Relaxed structures: Sr2TeI2

In Sr2TeI2, every Sr atom was replaced by Ca, Ba or Pb. Each began in the structure of Sr2TeI2, and the atoms and the lattice relaxed within its symmetry.

Sr2TeI2 (R-3m), relaxed in r2SCAN+rVV10 (our DFT code):
{"group": "R-3m", "cell": {"a": 4.727, "c": 32.457}, "sites": [["I", "6c", 0, 0, 0.2182], ["Sr", "6c", 0, 0, 0.3927], ["Te", "3a", 0, 0, 0]]}

Sr2TeI2 (R-3m), relaxed in LDA (VASP):
{"group": "R-3m", "cell": {"a": 4.63, "c": 31.572}, "sites": [["I", "6c", 0, 0, 0.2167], ["Sr", "6c", 0, 0, 0.3933], ["Te", "3a", 0, 0, 0]]}

Sr2TeI2 (R-3m), relaxed in optB88-vdW (CP2K):
{"group": "R-3m", "cell": {"a": 4.746, "c": 32.613}, "sites": [["I", "6c", 0, 0, 0.2179], ["Sr", "6c", 0, 0, 0.3928], ["Te", "3a", 0, 0, 0]]}

Ca2TeI2 (R-3m), relaxed in rVV10 (our DFT code):
{"group": "R-3m", "cell": {"a": 4.501, "c": 31.716}, "sites": [["Ca", "6c", 0, 0, 0.392], ["I", "6c", 0, 0, 0.2187], ["Te", "3a", 0, 0, 0]]}

Ca2TeI2 (R-3m), relaxed in optB88-vdW (CP2K):
{"group": "R-3m", "cell": {"a": 4.492, "c": 31.985}, "sites": [["Ca", "6c", 0, 0, 0.3912], ["I", "6c", 0, 0, 0.2202], ["Te", "3a", 0, 0, 0]]}

Ba2TeI2 (R-3m), relaxed in rVV10 (our DFT code):
{"group": "R-3m", "cell": {"a": 5.04, "c": 32.47}, "sites": [["Ba", "6c", 0, 0, 0.3957], ["I", "6c", 0, 0, 0.214], ["Te", "3a", 0, 0, 0]]}

Ba2TeI2 (R-3m), relaxed in optB88-vdW (CP2K):
{"group": "R-3m", "cell": {"a": 5.046, "c": 32.879}, "sites": [["Ba", "6c", 0, 0, 0.3949], ["I", "6c", 0, 0, 0.2155], ["Te", "3a", 0, 0, 0]]}

Pb2TeI2 (R-3m), relaxed in rVV10 (our DFT code):
{"group": "R-3m", "cell": {"a": 4.638, "c": 32.19}, "sites": [["I", "6c", 0, 0, 0.2145], ["Pb", "6c", 0, 0, 0.3931], ["Te", "3a", 0, 0, 0]]}

Pb2TeI2 (R-3m), relaxed in LDA (VASP):
{"group": "R-3m", "cell": {"a": 4.496, "c": 31.375}, "sites": [["I", "6c", 0, 0, 0.2148], ["Pb", "6c", 0, 0, 0.3927], ["Te", "3a", 0, 0, 0]]}

Pb2TeI2 (R-3m), relaxed in optB88-vdW (CP2K):
{"group": "R-3m", "cell": {"a": 4.677, "c": 32.669}, "sites": [["I", "6c", 0, 0, 0.2159], ["Pb", "6c", 0, 0, 0.3925], ["Te", "3a", 0, 0, 0]]}

Ca2TeI2 (R-3m), held on the lattice of Sr2TeI2, relaxed in r2SCAN+rVV10 (our DFT code):
{"group": "R-3m", "cell": {"a": 4.727, "c": 32.458}, "sites": [["Ca", "6c", 0, 0, 0.3886], ["I", "6c", 0, 0, 0.227], ["Te", "3a", 0, 0, 0]]}

Ca2TeI2 (R-3m), held on the lattice of Sr2TeI2, relaxed in rVV10 (our DFT code):
{"group": "R-3m", "cell": {"a": 4.748, "c": 32.25}, "sites": [["Ca", "6c", 0, 0, 0.3897], ["I", "6c", 0, 0, 0.2247], ["Te", "3a", 0, 0, 0]]}

Ca2TeI2 (R-3m), held on the lattice of Sr2TeI2, relaxed in optB88-vdW (CP2K):
{"group": "R-3m", "cell": {"a": 4.746, "c": 32.611}, "sites": [["Ca", "6c", 0, 0, 0.3887], ["I", "6c", 0, 0, 0.2267], ["Te", "3a", 0, 0, 0]]}
